Relaxed point defects in CdGa2Te4 (I-4)

Each is one defect in a periodic cell, named by the atoms that it adds and removes. Nearby atoms may have rearranged, and its site needn't be the most stable one. Unless it was free, the lattice is the bulk crystal's, which may come from another functional.

Cd in place of one Ga atom (Cd17Ga31Te64, charge -1), relaxed in r2SCAN+rVV10:
112
Lattice="0 -12.3326 -11.7674 -12.3326 0 -11.7674 12.3326 0 -11.7674" pbc="T T T"
Te -1.63 -11.077 -30.998
Cd -3.06 -9.292 -29.419
Te -4.798 -10.813 -27.764
Te 1.367 -10.798 -27.793
Te -1.373 -7.699 -27.788
Ga 3.071 -12.32 -26.488
Ga -3.075 -6.173 -26.485
Te -7.685 -10.628 -25.217
Te -1.568 -10.636 -25.161
Te 4.605 -10.628 -25.162
Te -4.605 -7.87 -25.163
Te 1.569 -7.862 -25.162
Te -1.563 -4.464 -25.16
Cd -6.187 -12.329 -23.543
Cd 6.174 -12.326 -23.535
Ga -9.239 -9.324 -23.546
Ga -3.085 -9.252 -23.525
Ga 3.083 -9.248 -23.526
Cd -6.173 -6.175 -23.534
Cd 0.005 -6.167 -23.541
Ga -3.084 -3.083 -23.525
Te -10.501 -10.906 -21.946
Te -4.466 -10.787 -21.899
Te 1.704 -10.786 -21.897
Te 7.882 -10.752 -21.922
Te -7.885 -7.74 -21.922
Te -1.707 -7.713 -21.898
Te 4.46 -7.71 -21.901
Te -4.464 -4.618 -21.898
Te 1.704 -4.611 -21.899
Te -1.696 -1.538 -21.923
Ga -6.174 -9.248 -20.595
Ga 0 -9.249 -20.595
Ga 6.17 -9.248 -20.595
Ga -6.167 -3.082 -20.583
Ga -0.004 -3.073 -20.595
Te -1.523 -10.955 -19.284
Te 4.647 -10.956 -19.28
Te -7.694 -10.937 -19.255
Te 7.696 -7.561 -19.256
Te -4.647 -7.544 -19.278
Te 1.525 -7.545 -19.283
Te -7.695 -4.793 -19.298
Te -1.527 -4.785 -19.282
Te 4.642 -4.785 -19.284
Te -4.637 -1.372 -19.296
Te 1.49 -1.368 -19.252
Te -10.699 -7.416 -19.223
Cd 3.083 -9.255 -17.66
Cd -3.082 -9.249 -17.66
Cd -9.253 -3.106 -17.658
Cd -3.077 -3.064 -17.66
Cd 3.077 -3.079 -17.67
Cd -9.27 -9.208 -17.65
Ga -12.264 -6.16 -17.606
Ga -6.176 -6.161 -17.645
Ga -0.002 -6.166 -17.647
Ga 6.165 -6.164 -17.648
Ga -6.158 -0.006 -17.644
Ga -0.071 -0.006 -17.613
Ga 6.167 -0.002 -17.647
Te -4.789 -10.799 -16.02
Te 1.381 -10.802 -16.017
Te -7.536 -7.685 -15.993
Te -1.384 -7.694 -16.018
Te 4.786 -7.698 -16.021
Te -10.954 -4.585 -15.958
Te -4.8 -4.611 -16.034
Te 1.379 -4.634 -16.018
Te 7.548 -4.633 -16.018
Te -7.535 -1.554 -16.03
Te -1.379 -1.579 -15.959
Te 4.779 -1.531 -16.018
Ga -3.075 -12.317 -14.702
Ga -3.104 -6.154 -14.724
Ga 3.075 -6.178 -14.703
Ga -9.237 -6.14 -14.699
Ga -9.229 -0.007 -14.722
Ga -3.095 -0.023 -14.7
Te -4.644 -7.867 -13.451
Te -1.566 -10.617 -13.38
Te 1.57 -7.883 -13.383
Te -1.575 -4.452 -13.42
Te 4.603 -4.468 -13.396
Te -7.706 -4.447 -13.375
Te -10.755 -1.712 -13.418
Te -4.627 -1.716 -13.378
Te 1.563 -1.701 -13.396
Te 7.73 -1.698 -13.397
Cd 0.041 -12.312 -11.787
Ga -3.091 -9.172 -11.779
Cd -6.145 -6.172 -11.775
Cd -0.041 -6.189 -11.791
Ga -9.243 -3.069 -11.755
Ga -3.09 -3.096 -11.759
Ga 3.084 -3.081 -11.759
Cd -0.004 -0.004 -11.774
Te -1.836 -7.587 -10.18
Te 1.69 -4.624 -10.16
Te -4.455 -4.628 -10.115
Te -1.707 -1.554 -10.133
Te -7.88 -1.535 -10.112
Te 4.463 -1.545 -10.131
Cd 0.001 -9.243 -8.84
Ga -6.167 -3.082 -8.846
Ga 0.002 -3.09 -8.827
Te -1.488 -4.797 -7.483
Te -4.643 -1.381 -7.515
Te 1.528 -1.381 -7.512
Cd -3.076 -3.089 -5.902
Ga 0.002 -0.001 -5.878
Te -1.381 -1.531 -4.248
